Relaxed structures: Fm-3m Cu(100) on P2/c InNbO4(010)

4 cells of Cu(100) on 1 of InNbO4(010), with [01-1] along [100]; the film is strained by +2.1% and −4.1% in the plane and +1.3% along its normal. The learned potential PET-MAD placed the film on the substrate, for up to three pairs of terminations. DFT then relaxed up to 6 Å on each side of the interface, with the rest of the substrate held and the rest of the film rigid, and the same atoms of each slab alone.

The interface (28 Cu, 8 In, 8 Nb and 32 O atoms), relaxed in r2SCAN+rVV10:
76
Lattice="4.8492 0 0 0.092 5.1455 0 0 0 48" pbc="T T F"
O 3.589 0.301 6.841
O 1.299 2.284 6.843
In 4.914 3.867 7.427
Nb 2.443 1.291 7.935
O 3.533 2.829 8.499
O 1.451 4.896 8.499
O 3.486 0.286 9.639
O 1.409 2.29 9.639
Nb 2.494 3.861 10.128
In 0.023 1.287 10.878
O 3.738 3.071 11.284
O 1.246 4.646 11.283
O 3.691 0.507 12.623
O 1.204 2.065 12.623
In 0.069 3.859 12.994
Nb 2.448 1.286 13.801
O 3.522 2.887 14.246
O 1.465 4.831 14.246
O 3.476 0.314 15.421
O 1.419 2.259 15.421
Nb 2.494 3.859 15.866
In 0.023 1.286 16.673
O 3.737 3.08 17.045
O 1.25 4.638 17.045
O 3.691 0.507 18.406
O 1.204 2.065 18.406
In 0.069 3.859 18.777
Nb 2.448 1.286 19.584
O 3.522 2.887 20.03
O 1.465 4.831 20.03
O 3.476 0.314 21.204
O 1.419 2.259 21.204
Nb 2.494 3.859 21.65
In 0.023 1.286 22.457
O 3.737 3.08 22.828
O 1.25 4.638 22.828
O 3.695 0.514 24.192
O 1.213 2.083 24.181
In 4.911 3.862 24.546
Nb 2.441 1.294 25.369
O 3.539 2.892 25.823
O 1.465 4.845 25.777
O 3.482 0.353 27.011
O 1.4 2.243 26.984
Nb 2.49 3.873 27.386
In 4.871 1.315 28.282
O 1.232 4.597 28.559
O 3.58 3.171 28.744
Cu 1.222 4.318 30.518
Cu 3.652 4.333 30.468
Cu 3.577 1.744 30.571
Cu 1.149 1.753 30.663
Cu 2.363 0.436 32.322
Cu 4.761 0.437 32.321
Cu 2.397 3.065 32.331
Cu 4.817 3.077 32.345
Cu 1.159 1.748 34.119
Cu 3.585 1.76 34.121
Cu 1.206 4.338 34.142
Cu 3.63 4.329 34.157
Cu 2.349 0.472 35.928
Cu 4.773 0.472 35.928
Cu 2.395 3.044 35.928
Cu 4.819 3.044 35.928
Cu 1.16 1.759 37.706
Cu 3.585 1.759 37.706
Cu 1.206 4.332 37.706
Cu 3.631 4.332 37.706
Cu 2.348 0.47 39.504
Cu 4.773 0.47 39.504
Cu 2.394 3.043 39.504
Cu 4.819 3.043 39.504
Cu 1.16 1.757 41.247
Cu 3.585 1.757 41.247
Cu 1.206 4.33 41.247
Cu 3.631 4.33 41.247

The slab of P2/c InNbO4(010) alone (8 In, 8 Nb and 32 O atoms), relaxed in r2SCAN+rVV10:
48
Lattice="4.8492 0 0 0.092 5.1455 0 0 0 35.84" pbc="T T F"
O 3.589 0.301 7.036
O 1.299 2.284 7.038
In 4.914 3.867 7.622
Nb 2.443 1.291 8.13
O 3.533 2.829 8.694
O 1.451 4.896 8.694
O 3.486 0.286 9.834
O 1.409 2.29 9.834
Nb 2.494 3.861 10.323
In 0.023 1.287 11.073
O 3.738 3.071 11.479
O 1.246 4.646 11.478
O 3.691 0.507 12.818
O 1.204 2.065 12.818
In 0.069 3.859 13.189
Nb 2.448 1.286 13.996
O 3.522 2.887 14.442
O 1.465 4.831 14.442
O 3.476 0.314 15.616
O 1.419 2.259 15.616
Nb 2.494 3.859 16.061
In 0.023 1.286 16.868
O 3.737 3.08 17.24
O 1.25 4.638 17.24
O 3.691 0.507 18.601
O 1.204 2.065 18.601
In 0.069 3.859 18.973
Nb 2.448 1.286 19.78
O 3.522 2.887 20.225
O 1.465 4.831 20.225
O 3.476 0.314 21.399
O 1.419 2.259 21.399
Nb 2.494 3.859 21.845
In 0.023 1.286 22.652
O 3.737 3.08 23.023
O 1.25 4.638 23.023
O 3.689 0.498 24.363
O 1.206 2.075 24.363
In 0.07 3.86 24.77
Nb 2.448 1.288 25.526
O 3.533 2.857 26.013
O 1.455 4.862 26.014
O 3.497 0.253 27.14
O 1.398 2.322 27.14
Nb 2.493 3.861 27.709
In 4.872 1.289 28.23
O 3.637 2.876 28.804
O 1.349 4.846 28.804

The strained slab of Fm-3m Cu(100) alone (28 Cu atoms), relaxed in r2SCAN+rVV10:
28
Lattice="4.8492 0 0 0.092 5.1455 0 0 0 24" pbc="T T F"
Cu 1.149 1.825 6.679
Cu 3.575 1.83 6.679
Cu 1.197 4.398 6.68
Cu 3.62 4.4 6.68
Cu 2.339 0.541 8.425
Cu 4.764 0.54 8.424
Cu 2.385 3.112 8.426
Cu 4.811 3.114 8.426
Cu 1.152 1.829 10.223
Cu 3.578 1.831 10.223
Cu 1.197 4.402 10.223
Cu 3.622 4.403 10.223
Cu 2.341 0.543 12.002
Cu 4.766 0.543 12.002
Cu 2.387 3.116 12.002
Cu 4.812 3.116 12.002
Cu 1.153 1.83 13.78
Cu 3.578 1.83 13.78
Cu 1.199 4.403 13.78
Cu 3.624 4.403 13.78
Cu 2.341 0.542 15.578
Cu 4.766 0.542 15.578
Cu 2.387 3.114 15.578
Cu 4.812 3.114 15.578
Cu 1.153 1.828 17.321
Cu 3.578 1.828 17.321
Cu 1.199 4.401 17.321
Cu 3.624 4.401 17.321
